Relaxed structures from a DFT study of an adlayer of atomic Cl on Co/Si-terminated CoSi2(110)

They can include metastable forms and reference structures, such as a clean host or a free molecule. Learned potentials proposed many of the starting structures, and made any amorphous part.

A slab (Cl6Co30Si60), relaxed in rev-vdW-DF2 with the first 54 atoms held:
96
Lattice="11.3475 0 0 -3.7825 10.6985 0 0 0 22.5" pbc="T T F"
Co 0 0 6
Si 6.935 0.446 6
Si 9.456 1.337 6
Co 5.043 1.783 6
Si 0.63 2.229 6
Si 3.152 3.12 6
Co -1.261 3.566 6
Si 5.674 4.012 6
Si 8.195 4.904 6
Co 3.783 5.349 6
Si -0.63 5.795 6
Si 1.891 6.687 6
Co -2.522 7.132 6
Si 4.413 7.578 6
Si 6.935 8.47 6
Co 2.522 8.915 6
Si -1.891 9.361 6
Si 0.63 10.253 6
Si 1.261 0.446 7.891
Co 8.195 0.892 7.891
Si 3.783 1.337 7.891
Si 6.304 2.229 7.891
Co 1.891 2.675 7.891
Si 8.826 3.12 7.891
Si 0 4.012 7.891
Co 6.935 4.458 7.891
Si 2.522 4.904 7.891
Si 5.043 5.795 7.891
Co 0.63 6.241 7.891
Si 7.565 6.687 7.891
Si -1.261 7.578 7.891
Co 5.674 8.024 7.891
Si 1.261 8.47 7.891
Si 3.782 9.361 7.891
Co -0.63 9.807 7.891
Si 6.304 10.253 7.891
Co 0 0 9.783
Si 6.935 0.446 9.783
Si 9.456 1.337 9.783
Co 5.043 1.783 9.783
Si 0.63 2.229 9.783
Si 3.152 3.12 9.783
Co -1.261 3.566 9.783
Si 5.674 4.012 9.783
Si 8.195 4.904 9.783
Co 3.783 5.349 9.783
Si -0.63 5.795 9.783
Si 1.891 6.687 9.783
Co -2.522 7.132 9.783
Si 4.413 7.578 9.783
Si 6.935 8.47 9.783
Co 2.522 8.915 9.783
Si -1.891 9.361 9.783
Si 0.63 10.253 9.783
Co 1.87 2.691 11.633
Co 6.956 4.442 11.633
Si -1.263 7.614 11.634
Si 1.265 8.43 11.626
Si 3.778 9.401 11.626
Si 6.306 10.217 11.634
Si 1.237 0.485 11.651
Co 8.2 0.924 11.727
Si 3.787 1.374 11.685
Si 6.259 2.23 11.7
Si 8.86 3.16 11.72
Si -0.034 3.972 11.72
Si 2.567 4.902 11.7
Si 5.038 5.758 11.685
Co 0.626 6.209 11.727
Si 7.589 6.648 11.651
Co 5.669 7.998 11.752
Co -0.626 9.833 11.752
Si 9.557 1.373 13.407
Si -0.731 5.76 13.406
Co 11.326 0.023 13.534
Si 6.846 0.415 13.488
Si 0.683 2.176 13.546
Si 3.048 3.169 13.507
Si 5.778 3.963 13.507
Si 8.143 4.957 13.546
Si 1.98 6.717 13.488
Co -2.501 7.11 13.534
Si 4.322 7.593 13.483
Si 7.027 8.446 13.457
Co 2.522 8.915 13.473
Si -1.983 9.387 13.458
Si 0.721 10.237 13.483
Co 4.975 1.867 13.618
Co 3.85 5.264 13.618
Co -1.261 3.567 13.717
Cl -1.473 8.261 15.316
Cl 6.516 9.569 15.316
Cl 3.993 0.614 15.365
Cl 8.985 2.201 15.357
Cl -0.16 4.932 15.357
Cl 4.833 6.518 15.364

A slab (Cl8Co30Si60), relaxed in rev-vdW-DF2 with the first 54 atoms held:
98
Lattice="11.3475 0 0 -3.7825 10.6985 0 0 0 22.5" pbc="T T F"
Co 0 0 6
Si 6.935 0.446 6
Si 9.456 1.337 6
Co 5.043 1.783 6
Si 0.63 2.229 6
Si 3.152 3.12 6
Co -1.261 3.566 6
Si 5.674 4.012 6
Si 8.195 4.904 6
Co 3.783 5.349 6
Si -0.63 5.795 6
Si 1.891 6.687 6
Co -2.522 7.132 6
Si 4.413 7.578 6
Si 6.935 8.47 6
Co 2.522 8.915 6
Si -1.891 9.361 6
Si 0.63 10.253 6
Si 1.261 0.446 7.891
Co 8.195 0.892 7.891
Si 3.783 1.337 7.891
Si 6.304 2.229 7.891
Co 1.891 2.675 7.891
Si 8.826 3.12 7.891
Si 0 4.012 7.891
Co 6.935 4.458 7.891
Si 2.522 4.904 7.891
Si 5.043 5.795 7.891
Co 0.63 6.241 7.891
Si 7.565 6.687 7.891
Si -1.261 7.578 7.891
Co 5.674 8.024 7.891
Si 1.261 8.47 7.891
Si 3.782 9.361 7.891
Co -0.63 9.807 7.891
Si 6.304 10.253 7.891
Co 0 0 9.783
Si 6.935 0.446 9.783
Si 9.456 1.337 9.783
Co 5.043 1.783 9.783
Si 0.63 2.229 9.783
Si 3.152 3.12 9.783
Co -1.261 3.566 9.783
Si 5.674 4.012 9.783
Si 8.195 4.904 9.783
Co 3.783 5.349 9.783
Si -0.63 5.795 9.783
Si 1.891 6.687 9.783
Co -2.522 7.132 9.783
Si 4.413 7.578 9.783
Si 6.935 8.47 9.783
Co 2.522 8.915 9.783
Si -1.891 9.361 9.783
Si 0.63 10.253 9.783
Si 1.243 0.48 11.639
Co 1.891 2.674 11.643
Si 2.539 4.869 11.639
Si 5.037 5.818 11.624
Si 7.582 6.65 11.637
Si -1.275 7.614 11.636
Si 1.275 8.434 11.636
Si 3.765 9.398 11.637
Si 6.31 10.23 11.624
Co 8.199 0.927 11.736
Si 3.797 1.379 11.711
Si 6.259 2.199 11.708
Si 8.871 3.15 11.709
Si -0.014 3.97 11.711
Co 6.931 4.422 11.736
Co 0.621 6.224 11.744
Co 5.674 8.024 11.724
Co -0.621 9.824 11.744
Si 9.584 1.372 13.394
Si 5.546 3.977 13.394
Si -0.718 5.771 13.417
Si 1.991 6.671 13.446
Si 4.324 7.603 13.437
Si 7.024 8.445 13.436
Si -1.991 9.377 13.447
Si 0.718 10.275 13.416
Co 11.335 0.012 13.511
Si 6.892 0.382 13.48
Si 0.712 2.154 13.543
Si 3.07 3.195 13.544
Si 8.238 4.966 13.48
Co 3.795 5.337 13.511
Co -2.513 7.105 13.533
Co 2.513 8.942 13.533
Co 5.01 1.791 13.711
Co -1.228 3.558 13.711
Cl 3.939 0.455 15.348
Cl -0.155 4.893 15.348
Cl 4.861 6.492 15.288
Cl 6.487 9.556 15.287
Cl 9.113 2.143 15.379
Cl 6.018 3.206 15.378
Cl 1.633 7.763 15.352
Cl -1.633 8.284 15.352

A slab (Cl8Co30Si60), relaxed in rev-vdW-DF2 with the first 54 atoms held:
98
Lattice="11.3475 0 0 -3.7825 10.6985 0 0 0 22.5" pbc="T T F"
Co 0 0 6
Si 6.935 0.446 6
Si 9.456 1.337 6
Co 5.043 1.783 6
Si 0.63 2.229 6
Si 3.152 3.12 6
Co -1.261 3.566 6
Si 5.674 4.012 6
Si 8.195 4.904 6
Co 3.783 5.349 6
Si -0.63 5.795 6
Si 1.891 6.687 6
Co -2.522 7.132 6
Si 4.413 7.578 6
Si 6.935 8.47 6
Co 2.522 8.915 6
Si -1.891 9.361 6
Si 0.63 10.253 6
Si 1.261 0.446 7.891
Co 8.195 0.892 7.891
Si 3.783 1.337 7.891
Si 6.304 2.229 7.891
Co 1.891 2.675 7.891
Si 8.826 3.12 7.891
Si 0 4.012 7.891
Co 6.935 4.458 7.891
Si 2.522 4.904 7.891
Si 5.043 5.795 7.891
Co 0.63 6.241 7.891
Si 7.565 6.687 7.891
Si -1.261 7.578 7.891
Co 5.674 8.024 7.891
Si 1.261 8.47 7.891
Si 3.782 9.361 7.891
Co -0.63 9.807 7.891
Si 6.304 10.253 7.891
Co 0 0 9.783
Si 6.935 0.446 9.783
Si 9.456 1.337 9.783
Co 5.043 1.783 9.783
Si 0.63 2.229 9.783
Si 3.152 3.12 9.783
Co -1.261 3.566 9.783
Si 5.674 4.012 9.783
Si 8.195 4.904 9.783
Co 3.783 5.349 9.783
Si -0.63 5.795 9.783
Si 1.891 6.687 9.783
Co -2.522 7.132 9.783
Si 4.413 7.578 9.783
Si 6.935 8.47 9.783
Co 2.522 8.915 9.783
Si -1.891 9.361 9.783
Si 0.63 10.253 9.783
Si 1.282 0.417 11.644
Si 8.831 3.106 11.643
Si -0.021 4.035 11.636
Si 2.489 4.87 11.588
Si 3.784 9.385 11.613
Co -0.603 9.783 11.617
Si 3.805 1.293 11.65
Si 6.285 2.26 11.658
Co 1.885 2.655 11.731
Si 4.964 5.823 11.691
Si 7.567 6.714 11.674
Si -1.276 7.567 11.681
Si 1.308 8.484 11.703
Si 6.348 10.234 11.655
Co 8.215 0.901 11.755
Co 6.902 4.486 11.765
Co 0.657 6.252 11.752
Co 5.624 8.02 11.798
Si 6.831 0.474 13.431
Si 5.484 4.011 13.415
Si 8.29 4.94 13.421
Si 7.021 8.574 13.447
Si 9.589 1.29 13.481
Si 0.549 2.266 13.46
Si 3.189 2.99 13.495
Co 10.076 3.583 13.522
Co 3.588 5.26 13.49
Si -0.681 5.75 13.47
Co 2.633 8.971 13.495
Si -1.793 9.3 13.494
Si 0.633 10.261 13.506
Co -3.681 10.678 13.543
Co 5.03 1.747 13.566
Si 1.911 6.833 13.574
Co -2.534 7.178 13.588
Si 4.313 7.43 13.603
Cl 1.081 1.129 15.332
Cl 5.914 3.041 15.349
Cl 2.654 4.153 15.312
Cl 3.551 10.177 15.32
Cl 9.193 2.408 15.365
Cl 7.986 5.862 15.384
Cl 0.869 6.896 15.495
Cl 5.062 7.273 15.594

A slab (Cl8Co30Si60), relaxed in rev-vdW-DF2 with the first 54 atoms held:
98
Lattice="11.3475 0 0 -3.7825 10.6985 0 0 0 22.5" pbc="T T F"
Co 0 0 6
Si 6.935 0.446 6
Si 9.456 1.337 6
Co 5.043 1.783 6
Si 0.63 2.229 6
Si 3.152 3.12 6
Co -1.261 3.566 6
Si 5.674 4.012 6
Si 8.195 4.904 6
Co 3.783 5.349 6
Si -0.63 5.795 6
Si 1.891 6.687 6
Co -2.522 7.132 6
Si 4.413 7.578 6
Si 6.935 8.47 6
Co 2.522 8.915 6
Si -1.891 9.361 6
Si 0.63 10.253 6
Si 1.261 0.446 7.891
Co 8.195 0.892 7.891
Si 3.783 1.337 7.891
Si 6.304 2.229 7.891
Co 1.891 2.675 7.891
Si 8.826 3.12 7.891
Si 0 4.012 7.891
Co 6.935 4.458 7.891
Si 2.522 4.904 7.891
Si 5.043 5.795 7.891
Co 0.63 6.241 7.891
Si 7.565 6.687 7.891
Si -1.261 7.578 7.891
Co 5.674 8.024 7.891
Si 1.261 8.47 7.891
Si 3.782 9.361 7.891
Co -0.63 9.807 7.891
Si 6.304 10.253 7.891
Co 0 0 9.783
Si 6.935 0.446 9.783
Si 9.456 1.337 9.783
Co 5.043 1.783 9.783
Si 0.63 2.229 9.783
Si 3.152 3.12 9.783
Co -1.261 3.566 9.783
Si 5.674 4.012 9.783
Si 8.195 4.904 9.783
Co 3.783 5.349 9.783
Si -0.63 5.795 9.783
Si 1.891 6.687 9.783
Co -2.522 7.132 9.783
Si 4.413 7.578 9.783
Si 6.935 8.47 9.783
Co 2.522 8.915 9.783
Si -1.891 9.361 9.783
Si 0.63 10.253 9.783
Si 1.235 0.48 11.642
Si 3.796 1.324 11.634
Co 6.937 4.457 11.631
Si 7.573 6.656 11.636
Si -1.278 7.6 11.645
Si 1.271 8.432 11.648
Si 3.758 9.402 11.633
Si 6.302 10.223 11.614
Co 8.207 0.921 11.699
Si 6.288 2.239 11.665
Si 8.84 3.168 11.707
Si -0.043 3.982 11.721
Si 2.569 4.899 11.675
Si 5.037 5.773 11.691
Co 5.658 8.016 11.724
Co -0.638 9.805 11.741
Co 1.9 2.697 11.754
Co 0.635 6.206 11.778
Si 9.514 1.361 13.398
Si 3.297 3.175 13.415
Si -0.775 5.761 13.415
Si 4.341 7.642 13.45
Si 7.008 8.457 13.432
Si 0.73 10.297 13.412
Co 11.297 0.023 13.515
Si 6.885 0.411 13.463
Co 5.053 1.817 13.528
Si 0.571 2.157 13.482
Si 5.753 3.946 13.531
Si 8.1 4.97 13.54
Si 2.015 6.714 13.453
Co 8.804 7.114 13.526
Co 2.517 8.954 13.536
Si -2.007 9.392 13.451
Co 3.852 5.374 13.645
Co 10.03 3.561 13.722
Cl 4.011 0.594 15.307
Cl 8.922 2.18 15.344
Cl 4.971 6.606 15.308
Cl -1.626 8.31 15.345
Cl 6.488 9.588 15.292
Cl 2.778 3.954 15.372
Cl -0.354 4.948 15.397
Cl 1.641 7.753 15.371

A slab (Cl10Co30Si60), relaxed in rev-vdW-DF2 with the first 54 atoms held:
100
Lattice="11.3475 0 0 -3.7825 10.6985 0 0 0 22.5" pbc="T T F"
Co 0 0 6
Si 6.935 0.446 6
Si 9.456 1.337 6
Co 5.043 1.783 6
Si 0.63 2.229 6
Si 3.152 3.12 6
Co -1.261 3.566 6
Si 5.674 4.012 6
Si 8.195 4.904 6
Co 3.783 5.349 6
Si -0.63 5.795 6
Si 1.891 6.687 6
Co -2.522 7.132 6
Si 4.413 7.578 6
Si 6.935 8.47 6
Co 2.522 8.915 6
Si -1.891 9.361 6
Si 0.63 10.253 6
Si 1.261 0.446 7.891
Co 8.195 0.892 7.891
Si 3.783 1.337 7.891
Si 6.304 2.229 7.891
Co 1.891 2.675 7.891
Si 8.826 3.12 7.891
Si 0 4.012 7.891
Co 6.935 4.458 7.891
Si 2.522 4.904 7.891
Si 5.043 5.795 7.891
Co 0.63 6.241 7.891
Si 7.565 6.687 7.891
Si -1.261 7.578 7.891
Co 5.674 8.024 7.891
Si 1.261 8.47 7.891
Si 3.782 9.361 7.891
Co -0.63 9.807 7.891
Si 6.304 10.253 7.891
Co 0 0 9.783
Si 6.935 0.446 9.783
Si 9.456 1.337 9.783
Co 5.043 1.783 9.783
Si 0.63 2.229 9.783
Si 3.152 3.12 9.783
Co -1.261 3.566 9.783
Si 5.674 4.012 9.783
Si 8.195 4.904 9.783
Co 3.783 5.349 9.783
Si -0.63 5.795 9.783
Si 1.891 6.687 9.783
Co -2.522 7.132 9.783
Si 4.413 7.578 9.783
Si 6.935 8.47 9.783
Co 2.522 8.915 9.783
Si -1.891 9.361 9.783
Si 0.63 10.253 9.783
Si 6.302 2.191 11.646
Si 8.828 3.159 11.646
Si 7.548 6.721 11.622
Si -1.252 7.55 11.627
Co 5.674 8.024 11.617
Si 1.252 8.498 11.627
Si 3.8 9.328 11.622
Si 1.236 0.415 11.661
Co 8.211 0.901 11.736
Si 3.791 1.373 11.662
Si -0.008 3.976 11.662
Co 6.919 4.448 11.736
Si 2.547 4.934 11.661
Si 5.019 5.818 11.681
Si 6.329 10.23 11.68
Co 1.891 2.675 11.785
Co 0.644 6.226 11.753
Co -0.644 9.822 11.753
Si 6.896 0.361 13.42
Si 9.523 1.377 13.418
Si 0.535 2.149 13.444
Si 3.247 3.201 13.443
Si 5.606 3.973 13.418
Si 8.234 4.989 13.42
Si -0.736 5.76 13.414
Si 2.033 6.755 13.39
Si -2.033 9.293 13.39
Si 0.736 10.288 13.414
Co 8.795 7.143 13.496
Si 4.434 7.686 13.517
Si 6.913 8.362 13.517
Co 2.552 8.906 13.496
Co 5.062 1.788 13.621
Co 10.068 3.562 13.621
Co 3.827 5.388 13.635
Co 7.52 10.66 13.634
Cl 9.654 0.232 15.299
Cl 6.646 1.394 15.33
Cl 8.483 3.956 15.329
Cl 5.475 5.118 15.299
Cl 2.19 5.834 15.349
Cl -1.083 6.804 15.319
Cl 1.082 9.244 15.319
Cl -2.191 10.214 15.35
Cl 3.446 2.181 15.356
Cl 0.336 3.17 15.356

A slab (Cl10Co30Si60), relaxed in rev-vdW-DF2 with the first 54 atoms held:
100
Lattice="11.3475 0 0 -3.7825 10.6985 0 0 0 22.5" pbc="T T F"
Co 0 0 6
Si 6.935 0.446 6
Si 9.456 1.337 6
Co 5.043 1.783 6
Si 0.63 2.229 6
Si 3.152 3.12 6
Co -1.261 3.566 6
Si 5.674 4.012 6
Si 8.195 4.904 6
Co 3.783 5.349 6
Si -0.63 5.795 6
Si 1.891 6.687 6
Co -2.522 7.132 6
Si 4.413 7.578 6
Si 6.935 8.47 6
Co 2.522 8.915 6
Si -1.891 9.361 6
Si 0.63 10.253 6
Si 1.261 0.446 7.891
Co 8.195 0.892 7.891
Si 3.783 1.337 7.891
Si 6.304 2.229 7.891
Co 1.891 2.675 7.891
Si 8.826 3.12 7.891
Si 0 4.012 7.891
Co 6.935 4.458 7.891
Si 2.522 4.904 7.891
Si 5.043 5.795 7.891
Co 0.63 6.241 7.891
Si 7.565 6.687 7.891
Si -1.261 7.578 7.891
Co 5.674 8.024 7.891
Si 1.261 8.47 7.891
Si 3.782 9.361 7.891
Co -0.63 9.807 7.891
Si 6.304 10.253 7.891
Co 0 0 9.783
Si 6.935 0.446 9.783
Si 9.456 1.337 9.783
Co 5.043 1.783 9.783
Si 0.63 2.229 9.783
Si 3.152 3.12 9.783
Co -1.261 3.566 9.783
Si 5.674 4.012 9.783
Si 8.195 4.904 9.783
Co 3.783 5.349 9.783
Si -0.63 5.795 9.783
Si 1.891 6.687 9.783
Co -2.522 7.132 9.783
Si 4.413 7.578 9.783
Si 6.935 8.47 9.783
Co 2.522 8.915 9.783
Si -1.891 9.361 9.783
Si 0.63 10.253 9.783
Si 1.252 0.466 11.62
Si 3.801 1.319 11.639
Si 6.272 2.249 11.642
Si 2.553 4.883 11.642
Si 5.025 5.813 11.639
Si 7.574 6.667 11.62
Si -1.266 7.605 11.618
Si 6.309 10.226 11.619
Co 1.909 2.683 11.725
Si 8.851 3.148 11.696
Si -0.025 3.985 11.696
Co 6.917 4.45 11.725
Co 5.643 8.026 11.739
Si 1.289 8.44 11.654
Si 3.754 9.391 11.654
Co -0.6 9.805 11.738
Co 8.175 0.912 11.76
Co 0.651 6.221 11.759
Si 6.826 0.439 13.424
Si 9.565 1.359 13.393
Si 3.238 3.138 13.41
Si 5.588 3.993 13.41
Si -0.739 5.776 13.393
Si 2 6.692 13.424
Si 4.332 7.574 13.432
Si 7.032 8.457 13.42
Si -1.988 9.376 13.42
Si 0.711 10.256 13.431
Co 11.342 0.013 13.495
Si 0.602 2.145 13.463
Si 8.224 4.989 13.463
Co -2.515 7.121 13.495
Co 5.025 1.785 13.603
Co 3.8 5.346 13.603
Co -1.261 3.567 13.699
Co 2.521 8.915 13.651
Cl 3.862 0.547 15.291
Cl 6.099 3.142 15.343
Cl 2.725 3.985 15.344
Cl 4.962 6.582 15.291
Cl -1.609 8.293 15.319
Cl 6.652 9.539 15.319
Cl 9.175 2.175 15.376
Cl -0.349 4.96 15.377
Cl 1.548 7.588 15.36
Cl 3.495 10.242 15.359

A slab (Cl10Co30Si60), relaxed in rev-vdW-DF2 with the first 54 atoms held:
100
Lattice="11.3475 0 0 -3.7825 10.6985 0 0 0 22.5" pbc="T T F"
Co 0 0 6
Si 6.935 0.446 6
Si 9.456 1.337 6
Co 5.043 1.783 6
Si 0.63 2.229 6
Si 3.152 3.12 6
Co -1.261 3.566 6
Si 5.674 4.012 6
Si 8.195 4.904 6
Co 3.783 5.349 6
Si -0.63 5.795 6
Si 1.891 6.687 6
Co -2.522 7.132 6
Si 4.413 7.578 6
Si 6.935 8.47 6
Co 2.522 8.915 6
Si -1.891 9.361 6
Si 0.63 10.253 6
Si 1.261 0.446 7.891
Co 8.195 0.892 7.891
Si 3.783 1.337 7.891
Si 6.304 2.229 7.891
Co 1.891 2.675 7.891
Si 8.826 3.12 7.891
Si 0 4.012 7.891
Co 6.935 4.458 7.891
Si 2.522 4.904 7.891
Si 5.043 5.795 7.891
Co 0.63 6.241 7.891
Si 7.565 6.687 7.891
Si -1.261 7.578 7.891
Co 5.674 8.024 7.891
Si 1.261 8.47 7.891
Si 3.782 9.361 7.891
Co -0.63 9.807 7.891
Si 6.304 10.253 7.891
Co 0 0 9.783
Si 6.935 0.446 9.783
Si 9.456 1.337 9.783
Co 5.043 1.783 9.783
Si 0.63 2.229 9.783
Si 3.152 3.12 9.783
Co -1.261 3.566 9.783
Si 5.674 4.012 9.783
Si 8.195 4.904 9.783
Co 3.783 5.349 9.783
Si -0.63 5.795 9.783
Si 1.891 6.687 9.783
Co -2.522 7.132 9.783
Si 4.413 7.578 9.783
Si 6.935 8.47 9.783
Co 2.522 8.915 9.783
Si -1.891 9.361 9.783
Si 0.63 10.253 9.783
Si 1.242 0.466 11.629
Si 3.751 1.307 11.568
Si 5.074 5.825 11.568
Si 7.583 6.666 11.629
Si -1.26 7.589 11.62
Si 6.303 10.242 11.62
Si 6.226 2.261 11.665
Si 8.838 3.155 11.7
Si -0.013 3.977 11.7
Si 2.6 4.871 11.664
Co 5.665 8.045 11.731
Si 1.291 8.434 11.663
Si 3.752 9.397 11.663
Co -0.622 9.786 11.731
Co 8.157 0.924 11.755
Co 1.931 2.685 11.786
Co 6.895 4.448 11.786
Co 0.669 6.209 11.755
Si 6.749 0.47 13.393
Si 9.548 1.359 13.391
Si -0.723 5.773 13.39
Si 2.077 6.662 13.393
Si 7.034 8.446 13.439
Si -1.991 9.385 13.439
Co 11.328 0.011 13.501
Co 4.858 1.701 13.456
Si 0.596 2.139 13.476
Si 8.229 4.994 13.476
Co 3.967 5.431 13.456
Co -2.503 7.121 13.501
Si 4.362 7.653 13.458
Si 0.681 10.178 13.459
Si 3.22 3.289 13.596
Si 5.605 3.843 13.596
Co -1.261 3.566 13.695
Co 2.522 8.915 13.665
Cl 3.919 0.555 15.294
Cl 4.906 6.577 15.294
Cl -1.588 8.282 15.325
Cl 6.631 9.549 15.325
Cl 3.435 10.321 15.35
Cl 9.165 2.174 15.363
Cl -0.34 4.958 15.363
Cl 1.608 7.51 15.35
Cl 2.474 3.42 15.598
Cl 6.351 3.712 15.598

A slab (Cl10Co30Si60), relaxed in rev-vdW-DF2 with the first 54 atoms held:
100
Lattice="11.3475 0 0 -3.7825 10.6985 0 0 0 22.5" pbc="T T F"
Co 0 0 6
Si 6.935 0.446 6
Si 9.456 1.337 6
Co 5.043 1.783 6
Si 0.63 2.229 6
Si 3.152 3.12 6
Co -1.261 3.566 6
Si 5.674 4.012 6
Si 8.195 4.904 6
Co 3.783 5.349 6
Si -0.63 5.795 6
Si 1.891 6.687 6
Co -2.522 7.132 6
Si 4.413 7.578 6
Si 6.935 8.47 6
Co 2.522 8.915 6
Si -1.891 9.361 6
Si 0.63 10.253 6
Si 1.261 0.446 7.891
Co 8.195 0.892 7.891
Si 3.783 1.337 7.891
Si 6.304 2.229 7.891
Co 1.891 2.675 7.891
Si 8.826 3.12 7.891
Si 0 4.012 7.891
Co 6.935 4.458 7.891
Si 2.522 4.904 7.891
Si 5.043 5.795 7.891
Co 0.63 6.241 7.891
Si 7.565 6.687 7.891
Si -1.261 7.578 7.891
Co 5.674 8.024 7.891
Si 1.261 8.47 7.891
Si 3.782 9.361 7.891
Co -0.63 9.807 7.891
Si 6.304 10.253 7.891
Co 0 0 9.783
Si 6.935 0.446 9.783
Si 9.456 1.337 9.783
Co 5.043 1.783 9.783
Si 0.63 2.229 9.783
Si 3.152 3.12 9.783
Co -1.261 3.566 9.783
Si 5.674 4.012 9.783
Si 8.195 4.904 9.783
Co 3.783 5.349 9.783
Si -0.63 5.795 9.783
Si 1.891 6.687 9.783
Co -2.522 7.132 9.783
Si 4.413 7.578 9.783
Si 6.935 8.47 9.783
Co 2.522 8.915 9.783
Si -1.891 9.361 9.783
Si 0.63 10.253 9.783
Si 6.299 2.259 11.623
Si 8.831 3.09 11.623
Si 7.563 6.686 11.645
Si 3.785 9.361 11.645
Si 1.255 0.433 11.677
Si 3.79 1.337 11.675
Co 1.891 2.675 11.676
Si -0.007 4.012 11.675
Si 2.527 4.916 11.677
Si 5.011 5.805 11.665
Co 0.627 6.237 11.702
Si -1.27 7.587 11.675
Co 5.674 8.024 11.683
Si 1.271 8.461 11.675
Co -0.627 9.81 11.702
Si 6.337 10.242 11.665
Co 8.201 0.885 11.784
Co 6.929 4.465 11.784
Si 0.581 2.204 13.435
Si 3.201 3.145 13.435
Si 6.822 0.404 13.468
Si 9.569 1.309 13.513
Co 5.093 1.803 13.485
Co 10.036 3.546 13.485
Si 5.561 4.04 13.512
Si 8.308 4.945 13.468
Si -0.696 5.755 13.458
Si 1.916 6.74 13.51
Co 8.781 7.158 13.493
Si 4.364 7.525 13.463
Si 6.983 8.522 13.463
Co 2.566 8.889 13.494
Si -1.916 9.308 13.51
Si 0.696 10.293 13.458
Co 3.762 5.355 13.564
Co -3.762 10.693 13.564
Cl 1.89 2.675 15.27
Cl 0.468 6.214 15.344
Cl 5.673 8.023 15.252
Cl -0.471 9.833 15.344
Cl 9.215 2.415 15.391
Cl 5.916 2.936 15.39
Cl 8.033 5.884 15.423
Cl 3.316 10.165 15.423
Cl 3.668 5.498 15.788
Cl -3.669 10.549 15.788

A slab (Cl12Co30Si60), relaxed in rev-vdW-DF2 with the first 54 atoms held:
102
Lattice="11.3475 0 0 -3.7825 10.6985 0 0 0 22.5" pbc="T T F"
Co 0 0 6
Si 6.935 0.446 6
Si 9.456 1.337 6
Co 5.043 1.783 6
Si 0.63 2.229 6
Si 3.152 3.12 6
Co -1.261 3.566 6
Si 5.674 4.012 6
Si 8.195 4.904 6
Co 3.783 5.349 6
Si -0.63 5.795 6
Si 1.891 6.687 6
Co -2.522 7.132 6
Si 4.413 7.578 6
Si 6.935 8.47 6
Co 2.522 8.915 6
Si -1.891 9.361 6
Si 0.63 10.253 6
Si 1.261 0.446 7.891
Co 8.195 0.892 7.891
Si 3.783 1.337 7.891
Si 6.304 2.229 7.891
Co 1.891 2.675 7.891
Si 8.826 3.12 7.891
Si 0 4.012 7.891
Co 6.935 4.458 7.891
Si 2.522 4.904 7.891
Si 5.043 5.795 7.891
Co 0.63 6.241 7.891
Si 7.565 6.687 7.891
Si -1.261 7.578 7.891
Co 5.674 8.024 7.891
Si 1.261 8.47 7.891
Si 3.782 9.361 7.891
Co -0.63 9.807 7.891
Si 6.304 10.253 7.891
Co 0 0 9.783
Si 6.935 0.446 9.783
Si 9.456 1.337 9.783
Co 5.043 1.783 9.783
Si 0.63 2.229 9.783
Si 3.152 3.12 9.783
Co -1.261 3.566 9.783
Si 5.674 4.012 9.783
Si 8.195 4.904 9.783
Co 3.783 5.349 9.783
Si -0.63 5.795 9.783
Si 1.891 6.687 9.783
Co -2.522 7.132 9.783
Si 4.413 7.578 9.783
Si 6.935 8.47 9.783
Co 2.522 8.915 9.783
Si -1.891 9.361 9.783
Si 0.63 10.253 9.783
Si 6.3 2.269 11.627
Si 2.526 4.864 11.627
Si -1.265 7.618 11.627
Si 6.309 10.213 11.628
Si 1.237 0.417 11.682
Co 8.196 0.892 11.741
Si 3.806 1.365 11.682
Co 1.867 2.653 11.694
Si 8.845 3.123 11.689
Si -0.019 4.009 11.689
Co 6.958 4.479 11.693
Si 5.02 5.767 11.682
Co 0.63 6.241 11.741
Si 7.589 6.715 11.682
Co 5.65 8.002 11.693
Si 1.28 8.472 11.688
Si 3.764 9.359 11.688
Co -0.606 9.829 11.693
Si 6.847 0.463 13.445
Si 9.544 1.319 13.446
Si -0.717 5.813 13.446
Si 1.978 6.668 13.446
Co 5.106 1.847 13.545
Si 0.581 2.13 13.456
Si 3.188 3.095 13.473
Si 5.639 4.038 13.474
Si 8.246 5.002 13.456
Co 3.72 5.284 13.545
Co -2.458 7.197 13.545
Si 4.363 7.479 13.456
Si 6.97 8.443 13.474
Si -1.926 9.387 13.473
Si 0.68 10.351 13.456
Co 7.502 10.634 13.545
Co -1.261 3.566 13.628
Co 2.522 8.915 13.628
Cl 8.975 2.301 15.286
Cl 1.925 2.425 15.252
Cl 6.901 4.708 15.252
Cl -0.148 4.831 15.285
Cl 1.409 7.65 15.284
Cl 5.708 7.773 15.252
Cl -0.664 10.056 15.253
Cl 3.634 10.18 15.285
Cl 5.165 1.919 15.757
Cl 3.662 5.212 15.757
Cl -2.401 7.269 15.757
Cl 7.442 10.561 15.757
